Relaxed structures from a DFT study of Rh(C2H4)2Cp adsorbed on Rh(111) precovered with 10.2 O per nm²

They can include metastable forms and reference structures, such as a clean host or a free molecule. Learned potentials proposed many of the starting structures, and made any amorphous part.

A slab (C9H13O16Rh101), relaxed in rev-vdW-DF2 with the first 50 atoms held:
139
Lattice="13.4753 0 0 -6.7377 11.67 0 0 0 27.5" pbc="T T F"
Rh 0 1.556 6
Rh 2.695 1.556 6
Rh 5.39 1.556 6
Rh 8.085 1.556 6
Rh 10.78 1.556 6
Rh -1.347 3.89 6
Rh 1.348 3.89 6
Rh 4.043 3.89 6
Rh 6.738 3.89 6
Rh 9.433 3.89 6
Rh -2.695 6.224 6
Rh 0 6.224 6
Rh 2.695 6.224 6
Rh 5.39 6.224 6
Rh 8.085 6.224 6
Rh -4.043 8.558 6
Rh -1.347 8.558 6
Rh 1.348 8.558 6
Rh 4.043 8.558 6
Rh 6.738 8.558 6
Rh -5.39 10.892 6
Rh -2.695 10.892 6
Rh 0 10.892 6
Rh 2.695 10.892 6
Rh 5.39 10.892 6
Rh 1.348 0.778 8.2
Rh 4.043 0.778 8.2
Rh 6.738 0.778 8.2
Rh 9.433 0.778 8.2
Rh 12.128 0.778 8.2
Rh 0 3.112 8.2
Rh 2.695 3.112 8.2
Rh 5.39 3.112 8.2
Rh 8.085 3.112 8.2
Rh 10.78 3.112 8.2
Rh -1.347 5.446 8.2
Rh 1.348 5.446 8.2
Rh 4.043 5.446 8.2
Rh 6.738 5.446 8.2
Rh 9.433 5.446 8.2
Rh -2.695 7.78 8.2
Rh 0 7.78 8.2
Rh 2.695 7.78 8.2
Rh 5.39 7.78 8.2
Rh 8.085 7.78 8.2
Rh -4.043 10.114 8.2
Rh -1.347 10.114 8.2
Rh 1.348 10.114 8.2
Rh 4.043 10.114 8.2
Rh 6.738 10.114 8.2
Rh 2.696 0.006 10.347
Rh 8.086 0.014 10.334
Rh 4.056 6.997 10.344
Rh 10.77 0.003 10.385
Rh 13.47 0.005 10.373
Rh 1.337 2.328 10.379
Rh 4.046 2.318 10.364
Rh 6.747 2.341 10.375
Rh 9.428 2.337 10.377
Rh 12.113 2.339 10.362
Rh 0.016 4.683 10.37
Rh 2.692 4.668 10.388
Rh 5.379 4.667 10.36
Rh 8.089 4.667 10.409
Rh 10.776 4.657 10.366
Rh -1.359 7.006 10.373
Rh 1.343 7.007 10.381
Rh 6.741 6.998 10.388
Rh 9.432 6.998 10.392
Rh -5.382 9.341 10.376
Rh -2.697 9.331 10.372
Rh 2.706 9.312 10.361
Rh 5.396 9.333 10.37
Rh -0.011 9.351 10.369
Rh -1.363 11.662 10.423
Rh 2.696 6.243 12.535
Rh -5.381 10.94 12.542
Rh 2.69 10.851 12.503
Rh -0.036 1.532 12.619
Rh 5.399 1.515 12.638
Rh -1.353 3.885 12.597
Rh 4.003 3.884 12.612
Rh 6.724 3.911 12.61
Rh -2.692 6.222 12.609
Rh 0.062 6.24 12.642
Rh -4.008 8.569 12.624
Rh -1.351 8.581 12.644
Rh 1.375 8.568 12.62
Rh 6.75 8.648 12.644
Rh 5.375 10.876 12.604
Rh 2.69 1.546 12.664
Rh 10.731 1.531 12.667
Rh 8.12 1.584 12.672
Rh 9.431 3.807 12.659
Rh 1.349 3.939 12.657
Rh 5.308 6.232 12.656
Rh 4.058 8.531 12.692
Rh -2.705 10.903 12.707
Rh 0.019 10.905 12.66
Rh 8.037 6.283 12.791
O -0.012 3.099 13.838
O 5.368 3.099 13.826
O -1.327 5.458 13.824
O 12.096 0.732 13.885
O 6.755 0.785 13.894
O 2.681 3.143 13.879
O 6.635 5.438 13.883
O 9.463 5.391 13.851
O 3.888 6.941 13.925
O 0.033 7.798 13.867
O 8.089 7.928 13.912
O -2.666 9.315 13.919
O 5.382 9.401 13.918
O 1.456 10.13 13.859
O -4.143 11.661 13.902
O 9.455 2.286 14.079
H 3.423 11.277 14.936
H 7.333 3.145 15.274
H 10.679 4.281 15.391
H -1.501 3.057 15.876
H 8.4 4.52 15.901
C 3.225 11.588 15.957
C 7.921 3.558 16.093
C 11.062 3.594 16.144
H 0.999 11.391 16.109
Rh 9.514 2.086 16.563
C 1.943 11.665 16.575
H 12.003 0.479 16.678
C 10.937 0.396 16.879
C 7.714 3.083 17.38
H 6.956 2.316 17.547
C 10.649 3.724 17.469
H 9.97 4.532 17.749
C 8.887 0.4 17.941
C 10.271 0.649 18.128
H 11.248 3.319 18.287
H 8.004 3.658 18.261
H 8.116 0.509 18.699
H 10.741 0.984 19.05

A slab (C9H13O16Rh101), relaxed in rev-vdW-DF2 with the first 50 atoms held:
139
Lattice="13.4753 0 0 -6.7377 11.67 0 0 0 27.5" pbc="T T F"
Rh 0 1.556 6
Rh 2.695 1.556 6
Rh 5.39 1.556 6
Rh 8.085 1.556 6
Rh 10.78 1.556 6
Rh -1.347 3.89 6
Rh 1.348 3.89 6
Rh 4.043 3.89 6
Rh 6.738 3.89 6
Rh 9.433 3.89 6
Rh -2.695 6.224 6
Rh 0 6.224 6
Rh 2.695 6.224 6
Rh 5.39 6.224 6
Rh 8.085 6.224 6
Rh -4.043 8.558 6
Rh -1.347 8.558 6
Rh 1.348 8.558 6
Rh 4.043 8.558 6
Rh 6.738 8.558 6
Rh -5.39 10.892 6
Rh -2.695 10.892 6
Rh 0 10.892 6
Rh 2.695 10.892 6
Rh 5.39 10.892 6
Rh 1.348 0.778 8.2
Rh 4.043 0.778 8.2
Rh 6.738 0.778 8.2
Rh 9.433 0.778 8.2
Rh 12.128 0.778 8.2
Rh 0 3.112 8.2
Rh 2.695 3.112 8.2
Rh 5.39 3.112 8.2
Rh 8.085 3.112 8.2
Rh 10.78 3.112 8.2
Rh -1.347 5.446 8.2
Rh 1.348 5.446 8.2
Rh 4.043 5.446 8.2
Rh 6.738 5.446 8.2
Rh 9.433 5.446 8.2
Rh -2.695 7.78 8.2
Rh 0 7.78 8.2
Rh 2.695 7.78 8.2
Rh 5.39 7.78 8.2
Rh 8.085 7.78 8.2
Rh -4.043 10.114 8.2
Rh -1.347 10.114 8.2
Rh 1.348 10.114 8.2
Rh 4.043 10.114 8.2
Rh 6.738 10.114 8.2
Rh 8.088 0.014 10.333
Rh 2.682 4.667 10.348
Rh 5.373 4.664 10.348
Rh 4.051 6.99 10.338
Rh -0.005 0.01 10.352
Rh 10.784 0.003 10.386
Rh 1.344 2.332 10.399
Rh 4.037 2.325 10.389
Rh 6.737 2.338 10.395
Rh 9.431 2.338 10.361
Rh 12.124 2.337 10.396
Rh 0.011 4.683 10.364
Rh 8.094 4.67 10.369
Rh 10.784 4.659 10.367
Rh -4.04 7.009 10.402
Rh -1.359 7.014 10.373
Rh 1.359 6.999 10.411
Rh 6.746 7.006 10.388
Rh -5.38 9.344 10.368
Rh -2.696 9.339 10.377
Rh -0.008 9.348 10.377
Rh 2.699 9.318 10.353
Rh 5.393 9.335 10.385
Rh -4.047 11.657 10.367
Rh -1.345 11.661 10.379
Rh 6.654 3.907 12.538
Rh 4.034 8.522 12.531
Rh 2.712 10.858 12.51
Rh 2.72 1.542 12.613
Rh 8.092 1.634 12.642
Rh 10.693 1.561 12.619
Rh 9.435 3.822 12.639
Rh -1.33 3.904 12.609
Rh 1.386 3.937 12.642
Rh 4.015 3.879 12.553
Rh -2.701 6.229 12.612
Rh 0.031 6.293 12.636
Rh 1.369 8.579 12.634
Rh 6.738 8.555 12.606
Rh 5.3 10.839 12.642
Rh 5.393 1.619 12.657
Rh 2.698 6.223 12.727
Rh 5.348 6.241 12.657
Rh -3.986 8.588 12.667
Rh -1.37 8.613 12.687
Rh -5.421 10.87 12.658
Rh -2.68 10.879 12.677
Rh 0.046 10.935 12.663
Rh -0.026 1.554 12.784
Rh 8.048 6.185 12.763
O -1.329 5.481 13.827
O 11.972 0.742 13.87
O 1.411 0.762 13.867
O 4.064 0.817 13.88
O 6.766 0.864 13.884
O 0.012 3.195 13.876
O 2.78 4.59 13.914
O 6.612 5.33 13.897
O 9.472 5.375 13.863
O 4.04 7.142 13.915
O 0.026 7.824 13.883
O 8.098 7.834 13.864
O 6.644 10.068 13.862
O 1.473 10.153 13.866
O 9.442 2.291 14.046
O -2.691 9.364 13.978
H 3.372 11.262 14.953
H 7.28 2.98 15.216
H 10.612 4.282 15.385
H 8.241 4.431 15.841
H -1.544 3.141 15.992
C 7.817 3.446 16.043
C 3.22 11.587 15.977
C 10.981 3.643 16.186
H 1.012 11.346 16.246
H 12.019 0.538 16.582
Rh 9.477 2.082 16.583
C 1.972 11.649 16.659
C 10.967 0.434 16.84
C 7.607 2.986 17.337
H 6.895 2.177 17.506
C 10.487 3.805 17.479
H 9.757 4.591 17.684
C 8.976 0.41 18.01
C 10.363 0.689 18.119
H 7.838 3.601 18.208
H 11.054 3.462 18.347
H 8.244 0.513 18.806
H 10.874 1.051 19.008

A slab (C9H13O16Rh101), relaxed in rev-vdW-DF2 with the first 50 atoms held:
139
Lattice="13.4753 0 0 -6.7377 11.67 0 0 0 27.5" pbc="T T F"
Rh 0 1.556 6
Rh 2.695 1.556 6
Rh 5.39 1.556 6
Rh 8.085 1.556 6
Rh 10.78 1.556 6
Rh -1.347 3.89 6
Rh 1.348 3.89 6
Rh 4.043 3.89 6
Rh 6.738 3.89 6
Rh 9.433 3.89 6
Rh -2.695 6.224 6
Rh 0 6.224 6
Rh 2.695 6.224 6
Rh 5.39 6.224 6
Rh 8.085 6.224 6
Rh -4.043 8.558 6
Rh -1.347 8.558 6
Rh 1.348 8.558 6
Rh 4.043 8.558 6
Rh 6.738 8.558 6
Rh -5.39 10.892 6
Rh -2.695 10.892 6
Rh 0 10.892 6
Rh 2.695 10.892 6
Rh 5.39 10.892 6
Rh 1.348 0.778 8.2
Rh 4.043 0.778 8.2
Rh 6.738 0.778 8.2
Rh 9.433 0.778 8.2
Rh 12.128 0.778 8.2
Rh 0 3.112 8.2
Rh 2.695 3.112 8.2
Rh 5.39 3.112 8.2
Rh 8.085 3.112 8.2
Rh 10.78 3.112 8.2
Rh -1.347 5.446 8.2
Rh 1.348 5.446 8.2
Rh 4.043 5.446 8.2
Rh 6.738 5.446 8.2
Rh 9.433 5.446 8.2
Rh -2.695 7.78 8.2
Rh 0 7.78 8.2
Rh 2.695 7.78 8.2
Rh 5.39 7.78 8.2
Rh 8.085 7.78 8.2
Rh -4.043 10.114 8.2
Rh -1.347 10.114 8.2
Rh 1.348 10.114 8.2
Rh 4.043 10.114 8.2
Rh 6.738 10.114 8.2
Rh 8.085 0.015 10.333
Rh 5.382 4.674 10.347
Rh -4.043 11.664 10.308
Rh -0.006 0.011 10.371
Rh 10.769 0.007 10.382
Rh 1.337 2.334 10.381
Rh 4.048 2.323 10.378
Rh 6.744 2.345 10.378
Rh 9.427 2.341 10.381
Rh 12.111 2.345 10.364
Rh 0.007 4.689 10.36
Rh 2.695 4.661 10.362
Rh 8.086 4.67 10.421
Rh 10.774 4.658 10.372
Rh -1.362 7.01 10.369
Rh 1.355 7.002 10.404
Rh 4.05 6.999 10.366
Rh 6.743 7.003 10.38
Rh 9.432 6.998 10.398
Rh -5.383 9.342 10.37
Rh -2.698 9.332 10.374
Rh 2.703 9.312 10.362
Rh 5.398 9.338 10.363
Rh -0.012 9.352 10.375
Rh -1.362 11.665 10.424
Rh 2.686 1.515 12.528
Rh 2.686 10.869 12.504
Rh -0.019 1.546 12.615
Rh 5.375 1.539 12.635
Rh 3.964 3.843 12.624
Rh -1.325 3.872 12.633
Rh 1.36 3.874 12.616
Rh -2.689 6.216 12.623
Rh 0.02 6.266 12.625
Rh 5.345 6.253 12.633
Rh -4.016 8.576 12.629
Rh 1.371 8.575 12.627
Rh 4.062 8.576 12.65
Rh 6.754 8.658 12.633
Rh -5.378 10.941 12.556
Rh 5.382 10.904 12.59
Rh 10.731 1.544 12.673
Rh 8.109 1.596 12.673
Rh 9.42 3.813 12.662
Rh 6.672 3.902 12.651
Rh 2.678 6.215 12.652
Rh -1.372 8.601 12.653
Rh -2.707 10.919 12.73
Rh 0.015 10.919 12.657
Rh 8.043 6.275 12.8
O -1.321 5.452 13.836
O 2.595 0.094 13.889
O 12.107 0.743 13.884
O 6.738 0.796 13.89
O 0.05 3.077 13.872
O 5.296 3.085 13.878
O 2.641 4.653 13.896
O 6.631 5.443 13.896
O 9.465 5.39 13.863
O 3.968 7.046 13.882
O 0.02 7.81 13.862
O 8.08 7.93 13.911
O -2.687 9.329 13.929
O 5.386 9.426 13.898
O 1.453 10.145 13.859
O 9.447 2.286 14.075
H 3.429 11.298 14.946
H 7.339 3.156 15.291
H 10.681 4.27 15.412
H -1.507 3.033 15.888
H 8.415 4.527 15.912
C 3.214 11.596 15.967
C 7.929 3.57 16.109
H 0.985 11.406 16.083
C 11.062 3.578 16.162
C 8.66 0 16.567
Rh 9.504 2.087 16.59
H 11.982 0.47 16.731
C 10.912 0.388 16.912
C 7.716 3.106 17.4
C 10.661 3.711 17.49
H 6.951 2.348 17.572
H 9.993 4.526 17.777
C 8.845 0.389 17.94
C 10.227 0.63 18.154
H 11.262 3.298 18.302
H 8.01 3.686 18.276
H 8.062 0.493 18.685
H 10.682 0.953 19.086

A slab (C9H13O16Rh101), relaxed in rev-vdW-DF2 with the first 50 atoms held:
139
Lattice="13.4753 0 0 -6.7377 11.67 0 0 0 27.5" pbc="T T F"
Rh 0 1.556 6
Rh 2.695 1.556 6
Rh 5.39 1.556 6
Rh 8.085 1.556 6
Rh 10.78 1.556 6
Rh -1.347 3.89 6
Rh 1.348 3.89 6
Rh 4.043 3.89 6
Rh 6.738 3.89 6
Rh 9.433 3.89 6
Rh -2.695 6.224 6
Rh 0 6.224 6
Rh 2.695 6.224 6
Rh 5.39 6.224 6
Rh 8.085 6.224 6
Rh -4.043 8.558 6
Rh -1.347 8.558 6
Rh 1.348 8.558 6
Rh 4.043 8.558 6
Rh 6.738 8.558 6
Rh -5.39 10.892 6
Rh -2.695 10.892 6
Rh 0 10.892 6
Rh 2.695 10.892 6
Rh 5.39 10.892 6
Rh 1.348 0.778 8.2
Rh 4.043 0.778 8.2
Rh 6.738 0.778 8.2
Rh 9.433 0.778 8.2
Rh 12.128 0.778 8.2
Rh 0 3.112 8.2
Rh 2.695 3.112 8.2
Rh 5.39 3.112 8.2
Rh 8.085 3.112 8.2
Rh 10.78 3.112 8.2
Rh -1.347 5.446 8.2
Rh 1.348 5.446 8.2
Rh 4.043 5.446 8.2
Rh 6.738 5.446 8.2
Rh 9.433 5.446 8.2
Rh -2.695 7.78 8.2
Rh 0 7.78 8.2
Rh 2.695 7.78 8.2
Rh 5.39 7.78 8.2
Rh 8.085 7.78 8.2
Rh -4.043 10.114 8.2
Rh -1.347 10.114 8.2
Rh 1.348 10.114 8.2
Rh 4.043 10.114 8.2
Rh 6.738 10.114 8.2
Rh 8.089 0.017 10.339
Rh 4.05 6.991 10.34
Rh 2.696 9.32 10.346
Rh -0.006 0.014 10.359
Rh 5.396 0.004 10.382
Rh 10.784 0.003 10.389
Rh 1.35 2.337 10.401
Rh 4.035 2.324 10.396
Rh 6.736 2.343 10.399
Rh 9.431 2.337 10.365
Rh 12.125 2.336 10.396
Rh 0.011 4.682 10.36
Rh 2.693 4.662 10.37
Rh 5.377 4.672 10.351
Rh 8.081 4.663 10.398
Rh 10.779 4.653 10.373
Rh -4.04 6.995 10.374
Rh -1.363 7.006 10.351
Rh 1.356 6.999 10.408
Rh 6.747 7.01 10.385
Rh -2.695 9.34 10.371
Rh 5.393 9.337 10.385
Rh -5.383 9.351 10.352
Rh -0.007 9.355 10.356
Rh -4.051 11.659 10.351
Rh 4.025 8.54 12.526
Rh 2.712 10.851 12.512
Rh 2.705 1.508 12.626
Rh 8.112 1.603 12.649
Rh 10.694 1.562 12.625
Rh 9.42 3.813 12.646
Rh -1.337 3.904 12.608
Rh 1.368 3.931 12.63
Rh 3.958 3.875 12.646
Rh 6.672 3.932 12.638
Rh -2.69 6.246 12.626
Rh 0.013 6.294 12.629
Rh -3.962 8.602 12.587
Rh -1.402 8.614 12.604
Rh 1.351 8.559 12.628
Rh 6.759 8.565 12.606
Rh -2.693 10.804 12.591
Rh 5.399 1.522 12.74
Rh 2.695 6.247 12.706
Rh 8.098 6.234 12.719
Rh 5.345 6.303 12.652
Rh 5.301 10.84 12.65
Rh -5.405 10.858 12.677
Rh 0.037 10.882 12.664
Rh -0.032 1.552 12.781
O -1.328 5.48 13.835
O -0.078 7.869 13.849
O 8.193 7.882 13.84
O 4.019 0.617 13.858
O 11.972 0.742 13.876
O 1.394 0.755 13.881
O 6.825 0.768 13.893
O 0.007 3.194 13.879
O 5.329 3.155 13.875
O 2.658 4.677 13.937
O 9.479 5.382 13.854
O 6.659 5.483 13.87
O 4.014 7.164 13.918
O 1.475 10.119 13.862
O 6.647 10.064 13.867
O 9.444 2.294 14.062
H 3.374 11.29 14.955
H 7.332 3.148 15.284
H 10.68 4.275 15.4
H -1.505 3.057 15.911
H 8.394 4.53 15.902
C 3.189 11.602 15.978
C 7.916 3.569 16.102
C 11.056 3.597 16.165
H 0.964 11.426 16.153
C 8.652 0.019 16.611
Rh 9.501 2.1 16.593
H 11.98 0.473 16.679
C 10.916 0.4 16.891
C 7.703 3.107 17.393
C 10.635 3.744 17.485
H 6.944 2.342 17.565
H 9.956 4.557 17.751
C 8.877 0.421 17.975
C 10.266 0.656 18.148
H 11.228 3.349 18.312
H 7.988 3.691 18.269
H 8.115 0.537 18.741
H 10.748 0.986 19.064
